Relaxed structures from a DFT study of interstitial H in amorphous In-Ga-Zn oxide (In:Ga:Zn = 4:1:1)

They can include metastable forms and reference structures, such as a clean host or a free molecule. Learned potentials proposed many of the starting structures, and made any amorphous part.

A periodic cell (Ga12HIn48O102Zn12, charge +1), relaxed in r2SCAN:
175
Lattice="13.0452 0 0 0 13.0452 0 0 0 13.0452" pbc="T T T"
O 3.221 8.357 0.181
O 9.597 2.452 0.339
O 9.903 5.421 0.321
Ga 2.608 12.633 0.338
O 5.394 5.997 0.427
O 7.628 8.041 0.52
In 12.626 11.527 0.514
O 7.013 3.433 0.628
O 12.401 4.276 0.585
O 0.316 6.871 0.626
O 0.792 9.662 0.579
O 8.511 11.155 0.719
In 6.545 12.122 0.69
O 6.015 9.982 0.751
O 2.558 1.401 0.873
O 10.829 8.188 1.016
Zn 10.625 0.987 1.281
In 4.051 10.07 1.284
In 4.395 4.358 1.411
O 2.333 4.608 1.439
O 12.62 1.627 1.453
In 8.793 4.124 1.589
In 11.495 6.168 1.559
O 4.487 12.21 1.551
O 7.478 0.763 1.687
Zn 6.519 6.833 1.813
In 1.619 8.011 1.897
O 1.609 12.092 1.912
In 7.941 9.617 1.993
Ga 12.391 3.339 2.236
Ga 6.482 2.094 2.512
O 11.92 11.11 2.451
O 4.752 2.666 2.58
In 1.37 1.035 2.659
O 10.619 3.66 2.66
O 7.944 5.725 2.691
In 11.296 9.075 2.933
O 2.961 9.461 2.917
O 12.875 5.239 3.016
Zn 0.977 10.655 3.025
O 10.094 0.692 3.117
O 5.3 5.437 3.125
Ga 1.656 4.832 3.163
O 6.848 8.232 3.22
O 6.971 11.225 3.174
O 0.78 2.941 3.445
O 7.74 3.236 3.353
O 2.303 6.648 3.356
O 10.742 6.912 3.416
O 0.268 8.805 3.376
In 4.563 12.729 3.509
O 9.305 9.262 3.583
In 8.193 12.892 3.678
O 6.17 0.863 4.035
Ga 6.761 4.722 4.115
In 8.719 7.117 4.068
In 11.351 12.291 4.15
O 0.114 0.259 4.259
O 2.989 0.847 4.267
In 9.739 2.799 4.325
In 4.033 6.27 4.514
In 6.14 9.693 4.517
Zn 3.928 2.765 4.56
O 2.802 4.403 4.581
O 4.473 11.029 4.704
In 11.898 5.761 4.793
H 1.831 7.549 4.799
Ga 3.151 9.604 4.876
O 11.518 10.26 5.048
O 1.576 10.781 4.993
O 4.604 8.223 5.135
Zn 13.038 2.364 5.201
O 9.478 12.017 5.197
O 8.443 1.423 5.302
O 5.759 3.552 5.347
O 10.182 4.68 5.329
O 7.176 6.096 5.302
O 2.007 8.124 5.59
In 1.63 12.792 5.624
O 11.179 2.085 5.67
In 0.159 9.263 5.738
In 9.526 9.942 5.673
O 12.195 7.454 5.949
In 6.536 1.613 6.032
O 0.04 4.38 6.054
O 9.171 7.817 6.059
O 7.419 10.055 6.114
O 6.026 12.649 6.635
O 0.93 1.435 6.668
O 3.514 2.829 6.702
In 2.041 4.379 6.702
O 3.867 5.746 6.703
Zn 4.412 11.698 6.7
In 9.787 0.817 6.816
O 3.6 9.894 6.869
In 11.029 3.835 7.098
In 7.499 7.016 7.136
O 11.616 12.861 7.208
In 3.821 7.794 7.287
Ga 7.315 11.496 7.253
In 5.208 4.144 7.431
In 10.793 7.515 7.442
O 2.79 12.522 7.414
Zn 2.73 1.499 7.836
O 9.427 2.669 7.825
O 0.169 10.187 7.8
O 6.606 2.572 7.869
O 10.203 9.569 7.942
O 8.598 12.601 7.945
Ga 12.757 1.052 8.122
O 10.218 5.584 8.102
O 5.714 7.774 8.246
O 6.94 5.313 8.391
O 12.188 2.776 8.479
In 2.415 10.48 8.459
In 11.373 11.311 8.592
O 2.352 8.118 8.746
O 12.4 7.248 8.845
O 1.896 4.639 8.871
O 7.263 10.496 8.884
O 8.252 7.72 9.012
In 8.446 3.912 9.117
O 1.374 1.43 9.236
O 4.4 3.007 9.274
Zn 0.152 8.981 9.288
Zn 5.622 9.467 9.3
Ga 8.828 9.46 9.44
Ga 5.948 2.039 9.531
O 6.021 0.248 9.639
O 4.223 10.709 9.561
In 1.295 6.527 9.731
O 12.264 12.916 9.739
Ga 6.638 6.757 9.833
In 0.399 3.267 10.031
In 11.109 5.914 9.99
O 9.751 11.117 10.02
In 7.901 12.368 9.981
O 1.41 10.845 10.23
O 9.983 4.237 10.524
O 5.12 5.707 10.532
In 1.291 12.886 10.534
In 3.419 4.186 10.632
O 7.141 2.98 10.67
O 12.91 5.193 10.838
O 0.743 8.249 10.991
O 5.814 8.339 11.024
In 4.799 12.153 10.967
O 8.992 0.54 11.239
Zn 11.036 0.628 11.193
O 7.721 6.014 11.208
O 10.798 7.423 11.306
O 3.239 0.395 11.436
O 2.572 6.004 11.438
O 8.593 9.23 11.376
O 12.195 2.191 11.5
O 6.649 11.255 11.57
O 1.722 3.276 11.7
In 2.007 9.646 11.887
In 6.387 4.599 11.985
In 4.339 7.082 12.002
O 11.746 10.333 12.011
Ga 6.881 9.397 12.182
In 9.813 11.008 12.173
In 10.885 3.67 12.268
O 4.501 3.586 12.409
In 9.077 7.19 12.373
O 5.862 0.719 12.5
In 7.774 1.724 12.499
In 12.256 8.391 12.495
O 0.854 12.835 12.53
O 3.363 11.075 12.578
Zn 4.138 1.72 12.681
Zn 0.701 1.854 12.832
In 1.13 5.099 12.768
O 10.957 12.721 12.947

A periodic cell (Ga12HIn48O102Zn12, charge +1), relaxed in HSE06:
175
Lattice="13.0452 0 0 0 13.0452 0 0 0 13.0452" pbc="T T T"
O 3.228 8.368 0.163
O 9.597 2.455 0.329
O 9.905 5.421 0.347
Ga 2.58 12.63 0.323
O 5.391 5.998 0.441
O 7.652 8.05 0.524
In 12.613 11.517 0.507
O 7.045 3.451 0.601
O 12.4 4.28 0.587
O 0.331 6.864 0.628
O 0.79 9.659 0.57
O 8.488 11.131 0.689
In 6.545 12.125 0.688
O 6.015 9.981 0.751
O 2.549 1.384 0.873
O 10.87 8.172 1.028
Zn 10.616 0.988 1.277
In 4.054 10.076 1.271
O 12.616 1.633 1.447
In 4.397 4.366 1.417
O 2.339 4.604 1.44
In 8.794 4.122 1.598
In 11.505 6.17 1.562
O 4.508 12.196 1.568
O 7.47 0.753 1.711
Zn 6.537 6.835 1.817
In 1.618 8.019 1.89
O 1.591 12.097 1.898
In 7.94 9.62 1.998
Ga 12.382 3.336 2.237
O 11.914 11.095 2.439
Ga 6.485 2.079 2.545
O 4.768 2.679 2.573
In 1.347 1.028 2.652
O 10.606 3.623 2.664
O 7.943 5.719 2.704
In 11.303 9.062 2.927
O 2.965 9.462 2.895
O 12.866 5.227 3.024
Zn 0.972 10.654 3.014
O 10.087 0.664 3.113
O 5.291 5.44 3.147
Ga 1.648 4.834 3.155
O 6.861 8.239 3.232
O 7.002 11.208 3.191
O 2.295 6.65 3.338
O 0.764 2.927 3.444
O 7.735 3.239 3.361
O 10.742 6.894 3.42
O 0.266 8.802 3.362
In 4.548 12.725 3.51
O 9.319 9.243 3.567
In 8.197 12.882 3.684
O 6.154 0.848 4.049
Ga 6.754 4.726 4.124
In 8.726 7.111 4.073
In 11.339 12.273 4.129
O 0.1 0.231 4.244
O 2.974 0.834 4.255
In 9.738 2.798 4.34
In 4.007 6.28 4.503
In 6.145 9.692 4.519
Zn 3.919 2.784 4.559
O 2.786 4.417 4.579
O 4.479 11.019 4.692
In 11.902 5.761 4.8
H 1.82 7.562 4.775
Ga 3.151 9.598 4.86
O 11.516 10.251 5.045
O 1.575 10.772 4.979
O 4.596 8.221 5.12
Zn 13.031 2.371 5.218
O 9.482 12.002 5.184
O 8.443 1.417 5.305
O 10.211 4.667 5.337
O 7.214 6.08 5.316
O 5.749 3.541 5.352
O 1.997 8.127 5.564
In 9.522 9.935 5.645
In 1.614 12.776 5.598
O 11.165 2.089 5.685
In 0.158 9.266 5.73
O 12.197 7.457 5.947
In 6.537 1.602 6.03
O 0.054 4.385 6.061
O 9.171 7.825 6.066
O 7.427 10.072 6.101
O 6.024 12.647 6.644
O 0.897 1.384 6.667
O 3.479 2.847 6.715
In 2.042 4.41 6.712
O 3.866 5.753 6.694
Zn 4.41 11.691 6.685
In 9.773 0.841 6.837
O 3.591 9.881 6.859
In 11.03 3.839 7.11
In 7.509 7 7.147
Ga 7.322 11.503 7.249
O 11.569 12.874 7.248
In 3.826 7.796 7.284
In 5.198 4.135 7.427
In 10.807 7.524 7.439
O 2.777 12.508 7.377
Zn 2.678 1.479 7.793
O 6.582 2.564 7.847
O 9.422 2.696 7.843
O 0.172 10.195 7.794
O 8.579 12.626 7.948
O 10.212 9.56 7.965
Ga 12.738 1.045 8.139
O 10.249 5.601 8.107
O 5.708 7.77 8.238
O 6.95 5.31 8.401
In 2.432 10.49 8.448
O 12.199 2.78 8.478
In 11.367 11.308 8.595
O 2.347 8.108 8.731
O 12.412 7.244 8.844
O 1.897 4.653 8.875
O 7.273 10.506 8.879
O 8.229 7.729 9.013
In 8.461 3.936 9.143
O 1.366 1.423 9.241
O 4.439 3.072 9.285
Zn 0.193 8.961 9.256
Zn 5.637 9.466 9.309
Ga 8.825 9.466 9.437
Ga 5.961 2.064 9.523
O 4.247 10.737 9.524
O 6.029 0.278 9.669
In 1.309 6.525 9.745
O 12.273 12.9 9.743
Ga 6.638 6.762 9.84
In 0.403 3.271 10.03
In 11.136 5.925 9.991
O 9.747 11.13 10.023
In 7.898 12.378 9.98
O 1.453 10.85 10.222
O 9.996 4.27 10.537
In 1.294 12.879 10.53
In 3.425 4.194 10.649
O 5.127 5.723 10.557
O 7.153 2.999 10.662
O 12.926 5.196 10.832
O 0.75 8.258 10.99
O 5.817 8.345 11.036
In 4.8 12.159 10.951
O 8.977 0.553 11.233
Zn 11.034 0.628 11.197
O 7.714 6.019 11.221
O 10.803 7.397 11.334
O 3.242 0.38 11.443
O 2.582 6.002 11.448
O 8.596 9.233 11.368
O 12.185 2.209 11.493
O 6.632 11.259 11.562
O 1.72 3.286 11.693
In 2 9.649 11.892
In 6.385 4.605 11.987
In 4.349 7.084 12.017
O 11.728 10.314 12.037
Ga 6.892 9.409 12.185
In 9.81 10.999 12.167
In 10.881 3.679 12.276
O 4.505 3.587 12.419
In 9.074 7.176 12.373
O 5.881 0.726 12.521
In 7.774 1.738 12.492
In 12.264 8.38 12.493
O 0.836 12.827 12.514
O 3.347 11.077 12.587
Zn 4.146 1.712 12.699
Zn 0.688 1.853 12.825
In 1.134 5.096 12.771
O 10.948 12.707 12.943

A periodic cell (Ga12HIn48O102Zn12, charge -1), relaxed in r2SCAN:
175
Lattice="13.0452 0 0 0 13.0452 0 0 0 13.0452" pbc="T T T"
O 3.317 8.387 0.152
Ga 2.525 12.705 0.249
O 9.649 2.428 0.329
O 9.949 5.439 0.314
O 5.406 5.991 0.422
O 0.864 9.666 0.443
O 7.69 7.984 0.543
In 12.69 11.476 0.453
O 7.061 3.447 0.557
O 12.436 4.264 0.642
O 0.358 6.83 0.646
In 6.606 12.117 0.738
O 6.099 9.947 0.796
O 8.585 11.142 0.76
O 2.571 1.425 0.854
O 10.914 8.208 1.021
Zn 10.67 0.935 1.239
In 4.141 10.126 1.293
In 4.39 4.398 1.421
O 2.311 4.475 1.387
O 12.628 1.61 1.456
In 8.819 4.115 1.543
In 11.53 6.141 1.603
O 7.521 0.781 1.691
O 4.65 12.19 1.687
Zn 6.56 6.816 1.825
In 1.718 8.06 1.769
O 1.591 12.143 1.828
In 8.005 9.576 1.997
Ga 12.408 3.313 2.264
O 11.981 11.111 2.417
Ga 6.495 2.075 2.553
O 4.798 2.727 2.59
In 1.415 1.053 2.675
O 10.641 3.701 2.651
O 8.02 5.725 2.68
In 11.375 9.087 2.913
O 3.026 9.486 2.853
Zn 1.042 10.738 2.971
O 10.165 0.657 3.091
Ga 1.673 4.879 3.091
O 12.901 5.266 3.085
O 2.472 6.627 3.053
O 5.355 5.506 3.164
O 7.083 11.192 3.208
O 7.78 3.24 3.309
O 6.967 8.203 3.26
O 0.38 8.839 3.268
O 0.786 2.939 3.448
O 10.839 6.946 3.439
O 9.399 9.268 3.573
In 4.578 12.719 3.625
In 8.27 12.87 3.671
O 6.202 0.861 4.045
Ga 6.841 4.768 4.091
In 8.819 7.115 4.089
O 3.032 0.937 4.235
In 11.464 12.288 4.163
O 0.214 0.245 4.288
In 9.755 2.825 4.293
O 2.778 4.479 4.541
In 3.965 6.388 4.461
Zn 3.926 2.845 4.566
In 6.253 9.684 4.564
Ga 3.254 9.62 4.727
O 1.725 10.903 4.843
O 4.553 11.011 4.829
In 11.939 5.819 4.892
O 4.721 8.287 5.072
O 11.673 10.212 5.071
O 8.472 1.41 5.239
Zn 0.026 2.401 5.216
O 9.597 12.002 5.185
O 5.848 3.56 5.29
O 10.198 4.705 5.333
O 7.441 6.009 5.358
In 0.439 9.188 5.43
O 11.187 2.108 5.628
In 9.618 9.897 5.638
In 1.764 12.859 5.725
O 2.324 8.447 5.829
In 6.581 1.605 6.035
O 12.504 7.476 5.987
O 0.032 4.386 6.087
O 9.616 7.727 6.053
O 7.558 10.012 6.1
O 3.888 5.824 6.611
O 6.285 12.622 6.591
In 9.809 0.769 6.728
O 0.942 1.504 6.67
O 3.564 3.04 6.722
In 2.037 4.49 6.709
Zn 4.59 11.758 6.83
In 10.958 3.796 7.095
O 11.662 12.883 7.127
In 8.325 6.498 7.213
In 3.949 7.863 7.232
O 3.208 12.965 7.24
In 5.305 4.285 7.25
Ga 7.451 11.399 7.283
H 1.404 11.065 7.401
O 4.302 10.003 7.532
In 11.336 8.139 7.563
O 9.334 2.549 7.757
O 6.425 2.538 7.875
O 9.834 9.712 7.853
Zn 2.955 1.684 8.021
O 8.799 12.468 7.999
Ga 12.764 1.082 8.077
O 9.846 5.326 8.151
O 6.951 5.211 8.342
O 12.409 9.822 8.329
O 5.634 7.685 8.428
O 12.101 2.776 8.49
In 11.021 11.451 8.515
In 2.418 10.19 8.551
O 12.331 6.764 8.715
O 2.467 8.066 8.747
O 1.848 4.703 8.895
O 7.139 10.492 8.932
O 8.275 7.631 9.023
In 8.415 3.758 9.142
O 1.322 1.479 9.201
Zn 5.419 9.449 9.256
O 4.135 2.647 9.435
Ga 8.67 9.402 9.419
Ga 5.81 1.936 9.525
O 5.944 0.123 9.627
In 1.181 6.675 9.668
Ga 6.596 6.722 9.71
O 12.168 12.93 9.698
In 10.952 5.832 9.93
In 0.352 3.316 10.004
In 7.848 12.333 10.033
O 9.633 11.062 10.105
Zn 12.728 9.82 10.175
O 3.915 10.314 10.212
O 1.332 10.91 10.29
O 5.085 5.591 10.484
In 1.241 12.947 10.469
O 7.039 2.886 10.628
O 9.9 4.148 10.59
In 3.372 4.197 10.578
O 12.754 5.13 10.949
O 0.753 8.321 10.972
O 7.676 5.967 11.135
O 5.823 8.269 11.093
In 4.769 12.079 11.071
O 8.972 0.571 11.205
Zn 11.01 0.627 11.176
O 10.812 7.397 11.264
O 3.208 0.379 11.424
O 2.521 6.038 11.399
O 8.559 9.159 11.382
O 12.19 2.17 11.498
O 6.662 11.233 11.638
O 1.698 3.268 11.663
In 2.279 9.639 11.746
In 6.354 4.567 11.939
In 4.343 7.03 11.95
O 11.78 10.233 11.868
Ga 6.859 9.332 12.201
In 9.816 10.907 12.183
In 10.958 3.694 12.274
In 9.046 7.128 12.283
O 4.467 3.602 12.411
O 5.862 0.693 12.509
In 7.785 1.728 12.496
In 12.332 8.272 12.513
O 0.793 12.888 12.467
Zn 4.142 1.735 12.632
In 1.131 5.074 12.729
O 3.383 11.168 12.71
Zn 0.684 1.893 12.827
O 10.975 12.618 12.906

A periodic cell (Ga12HIn48O102Zn12, charge -1), relaxed in HSE06:
175
Lattice="13.0452 0 0 0 13.0452 0 0 0 13.0452" pbc="T T T"
O 3.32 8.391 0.146
Ga 2.494 12.704 0.232
O 9.645 2.422 0.327
O 9.944 5.436 0.337
O 5.407 5.985 0.426
O 0.862 9.668 0.439
In 12.681 11.467 0.449
O 7.096 3.463 0.52
O 7.715 7.986 0.543
O 12.431 4.277 0.633
O 0.372 6.829 0.644
O 8.572 11.112 0.731
In 6.614 12.113 0.74
O 6.105 9.937 0.799
O 2.561 1.411 0.855
O 10.959 8.196 1.04
Zn 10.667 0.931 1.241
In 4.154 10.126 1.287
O 12.623 1.625 1.446
In 4.396 4.397 1.415
O 2.323 4.497 1.387
In 8.82 4.11 1.552
In 11.537 6.149 1.601
O 7.516 0.768 1.715
O 4.686 12.162 1.712
Zn 6.577 6.816 1.823
In 1.722 8.069 1.76
O 1.562 12.151 1.81
In 8.013 9.573 2
Ga 12.404 3.323 2.26
O 11.976 11.096 2.408
Ga 6.503 2.056 2.588
O 4.823 2.739 2.576
In 1.389 1.05 2.664
O 10.632 3.666 2.656
O 8.021 5.717 2.689
O 3.028 9.497 2.836
In 11.382 9.079 2.915
Zn 1.042 10.75 2.971
O 10.164 0.622 3.09
Ga 1.673 4.896 3.083
O 12.896 5.26 3.084
O 2.461 6.644 3.056
O 5.352 5.511 3.172
O 7.124 11.176 3.222
O 7.785 3.238 3.312
O 6.986 8.207 3.266
O 0.383 8.841 3.255
O 0.767 2.927 3.447
O 10.841 6.928 3.443
O 9.414 9.255 3.564
In 4.565 12.72 3.626
In 8.282 12.857 3.68
O 6.188 0.847 4.063
Ga 6.842 4.772 4.088
In 8.827 7.113 4.088
In 11.46 12.267 4.149
O 3.021 0.935 4.202
O 0.209 0.208 4.269
In 9.756 2.825 4.306
In 3.96 6.402 4.445
Zn 3.921 2.861 4.549
O 2.775 4.491 4.527
In 6.263 9.684 4.562
Ga 3.261 9.623 4.709
O 1.73 10.898 4.846
O 4.563 11.008 4.812
In 11.947 5.819 4.897
O 4.724 8.295 5.052
O 11.678 10.195 5.068
O 8.469 1.405 5.243
Zn 0.023 2.432 5.237
O 9.611 11.993 5.185
O 5.852 3.55 5.279
O 10.23 4.692 5.347
O 7.477 5.99 5.36
In 0.451 9.169 5.396
O 11.175 2.113 5.64
In 9.619 9.893 5.628
In 1.759 12.869 5.698
O 2.331 8.444 5.803
In 6.576 1.587 6.038
O 12.498 7.484 5.983
O 0.062 4.406 6.086
O 9.615 7.733 6.052
O 7.567 10.028 6.088
O 3.9 5.837 6.584
O 6.278 12.617 6.613
In 9.794 0.78 6.742
O 0.915 1.474 6.664
O 3.555 3.071 6.731
In 2.053 4.521 6.712
Zn 4.575 11.749 6.825
In 10.944 3.786 7.108
In 5.318 4.291 7.213
In 8.35 6.489 7.211
In 3.936 7.868 7.222
O 11.622 12.903 7.165
O 3.214 12.995 7.176
Ga 7.453 11.398 7.285
H 1.434 11.067 7.435
O 4.294 9.996 7.538
In 11.354 8.179 7.554
O 6.378 2.531 7.85
O 9.322 2.558 7.78
O 9.827 9.712 7.854
Zn 2.951 1.688 8.014
O 8.786 12.476 8.004
Ga 12.754 1.085 8.085
O 9.856 5.326 8.166
O 6.955 5.204 8.325
O 12.379 9.859 8.353
O 12.117 2.793 8.484
O 5.582 7.671 8.452
In 10.997 11.463 8.529
In 2.424 10.17 8.573
O 12.323 6.825 8.735
O 2.443 8.057 8.721
O 1.858 4.718 8.89
O 7.134 10.495 8.93
O 8.238 7.635 8.996
O 1.312 1.471 9.204
In 8.433 3.786 9.166
Zn 5.41 9.44 9.265
Ga 8.652 9.398 9.407
Ga 5.807 1.946 9.515
O 4.122 2.629 9.465
O 5.946 0.137 9.659
In 1.182 6.674 9.676
Ga 6.584 6.71 9.695
O 12.165 12.931 9.709
In 10.985 5.843 9.933
In 0.358 3.322 10.004
In 7.837 12.334 10.04
O 9.616 11.07 10.108
Zn 12.743 9.82 10.189
O 3.912 10.317 10.225
O 1.344 10.91 10.307
O 5.087 5.582 10.496
In 1.229 12.939 10.463
O 7.044 2.898 10.607
In 3.376 4.196 10.582
O 9.925 4.178 10.6
O 12.803 5.159 10.91
O 0.766 8.322 10.984
O 7.668 5.96 11.122
O 5.82 8.263 11.114
In 4.765 12.077 11.078
O 8.953 0.575 11.207
Zn 11.008 0.63 11.186
O 10.812 7.364 11.303
O 3.2 0.357 11.432
O 2.54 6.033 11.406
O 8.556 9.148 11.365
O 12.176 2.196 11.493
O 6.648 11.232 11.639
O 1.692 3.28 11.66
In 2.277 9.647 11.765
In 6.351 4.564 11.931
O 11.768 10.216 11.882
In 4.351 7.024 11.96
Ga 6.867 9.333 12.203
In 9.816 10.896 12.174
In 10.94 3.691 12.293
In 9.03 7.105 12.27
O 4.472 3.596 12.416
O 5.877 0.692 12.531
In 7.779 1.733 12.49
In 12.339 8.264 12.515
O 0.771 12.886 12.453
Zn 4.144 1.725 12.641
In 1.137 5.08 12.724
O 3.378 11.171 12.728
Zn 0.671 1.896 12.818
O 10.97 12.602 12.906

A periodic cell (Ga12In48O102Zn12), relaxed in r2SCAN:
174
Lattice="13.0452 0 0 0 13.0452 0 0 0 13.0452" pbc="T T T"
O 3.282 8.376 0.172
Ga 2.492 12.705 0.246
O 9.603 2.422 0.341
O 9.909 5.435 0.335
O 5.388 5.982 0.433
O 0.844 9.679 0.435
In 12.664 11.477 0.412
O 7.019 3.432 0.594
O 12.406 4.274 0.625
O 0.333 6.843 0.649
O 7.663 7.998 0.566
In 6.567 12.112 0.74
O 2.539 1.428 0.849
O 6.047 9.95 0.801
O 8.554 11.13 0.776
O 10.881 8.219 1.003
Zn 10.644 0.934 1.236
In 4.085 10.119 1.303
O 12.6 1.616 1.445
In 4.38 4.37 1.419
O 2.31 4.565 1.412
In 8.786 4.114 1.568
In 11.503 6.156 1.593
O 7.477 0.764 1.714
O 4.595 12.186 1.687
Zn 6.535 6.814 1.83
In 1.695 8.032 1.787
O 1.535 12.161 1.813
In 7.922 9.589 2.032
Ga 12.386 3.324 2.256
O 11.931 11.108 2.384
Ga 6.466 2.077 2.563
O 4.754 2.701 2.609
In 1.381 1.055 2.67
O 10.614 3.679 2.652
O 7.991 5.732 2.705
In 11.302 9.092 2.904
O 2.973 9.484 2.885
Zn 0.975 10.703 2.881
O 10.116 0.664 3.086
Ga 1.64 4.874 3.123
O 12.859 5.245 3.067
O 5.343 5.479 3.161
O 2.355 6.663 3.214
O 7.753 3.235 3.329
O 6.87 8.203 3.291
O 0.318 8.821 3.252
O 6.99 11.194 3.251
O 0.782 2.945 3.437
O 10.801 6.95 3.434
O 9.325 9.261 3.588
In 4.568 12.699 3.628
In 8.222 12.865 3.673
O 6.164 0.867 4.07
Ga 6.835 4.767 4.114
In 8.784 7.126 4.106
In 11.413 12.282 4.123
O 0.121 0.322 4.286
O 3.003 0.879 4.309
In 9.739 2.79 4.291
In 3.975 6.331 4.457
Zn 3.918 2.815 4.557
O 2.775 4.443 4.552
In 6.151 9.658 4.606
Ga 3.142 9.678 4.77
O 1.581 10.936 4.755
In 11.898 5.796 4.872
O 4.469 11.017 4.871
O 11.594 10.2 5.04
O 4.542 8.276 5.101
Zn 0.007 2.393 5.225
O 9.563 12.008 5.175
O 8.433 1.398 5.257
O 5.82 3.57 5.311
O 10.163 4.689 5.329
O 7.403 6.027 5.383
In 0.358 9.199 5.395
O 11.165 2.097 5.649
In 9.544 9.922 5.66
In 1.636 12.828 5.689
O 12.537 7.431 5.963
In 6.548 1.608 6.054
O 0.023 4.365 6.06
O 9.594 7.75 6.064
O 7.48 10.058 6.112
O 2.244 8.893 6.217
O 3.86 5.814 6.621
In 9.773 0.748 6.739
O 0.982 1.493 6.704
O 3.549 2.992 6.739
In 2.02 4.503 6.689
O 6.064 12.655 6.668
Zn 4.416 11.742 6.854
In 10.922 3.783 7.094
O 11.647 12.883 7.131
In 8.319 6.505 7.236
In 5.308 4.289 7.274
In 3.975 7.845 7.279
Ga 7.285 11.424 7.312
In 11.364 8.161 7.513
O 2.612 12.151 7.451
O 4.43 9.961 7.594
O 9.322 2.528 7.785
O 6.396 2.535 7.894
O 9.896 9.715 7.873
O 8.667 12.486 7.961
Ga 12.737 1.082 8.096
Zn 2.769 1.917 8.113
O 9.853 5.331 8.146
O 12.562 9.883 8.188
O 6.964 5.194 8.366
O 5.68 7.641 8.433
O 12.105 2.785 8.475
In 2.472 10.168 8.457
In 11.068 11.439 8.525
O 12.321 6.85 8.742
O 2.523 8.044 8.827
O 1.846 4.673 8.879
O 7.133 10.479 8.958
O 8.309 7.632 9.051
O 1.286 1.499 9.245
In 8.415 3.746 9.167
Zn 5.442 9.407 9.31
Ga 8.681 9.412 9.425
Ga 5.789 1.931 9.546
O 4.111 2.65 9.466
O 5.917 0.118 9.641
In 1.176 6.662 9.682
Ga 6.615 6.702 9.741
O 12.179 12.935 9.693
In 10.938 5.87 9.924
In 0.301 3.342 10.029
In 7.839 12.342 10.028
Zn 12.754 9.778 10.091
O 1.356 10.882 10.128
O 9.634 11.086 10.087
O 3.921 10.28 10.251
In 1.276 12.902 10.434
O 5.082 5.584 10.505
O 7.02 2.883 10.647
In 3.357 4.207 10.61
O 9.918 4.162 10.581
O 12.781 5.194 10.912
O 0.744 8.329 10.968
O 5.835 8.254 11.111
In 4.759 12.054 11.08
O 8.954 0.587 11.198
Zn 10.991 0.628 11.169
O 7.681 5.958 11.166
O 10.801 7.397 11.292
O 3.198 0.366 11.411
O 2.514 6.042 11.413
O 8.559 9.177 11.397
O 12.147 2.187 11.498
O 1.666 3.28 11.675
In 2.285 9.63 11.696
O 6.659 11.236 11.651
O 11.78 10.245 11.785
In 6.343 4.563 11.961
In 4.335 7.033 11.964
Ga 6.853 9.34 12.22
In 9.798 10.896 12.185
In 10.901 3.69 12.297
In 9.038 7.146 12.315
O 4.449 3.588 12.423
O 0.775 12.878 12.421
O 5.836 0.687 12.517
In 7.752 1.718 12.506
In 12.322 8.302 12.509
Zn 4.119 1.721 12.629
In 1.11 5.088 12.737
O 3.332 11.161 12.713
Zn 0.649 1.883 12.808
O 10.947 12.614 12.897
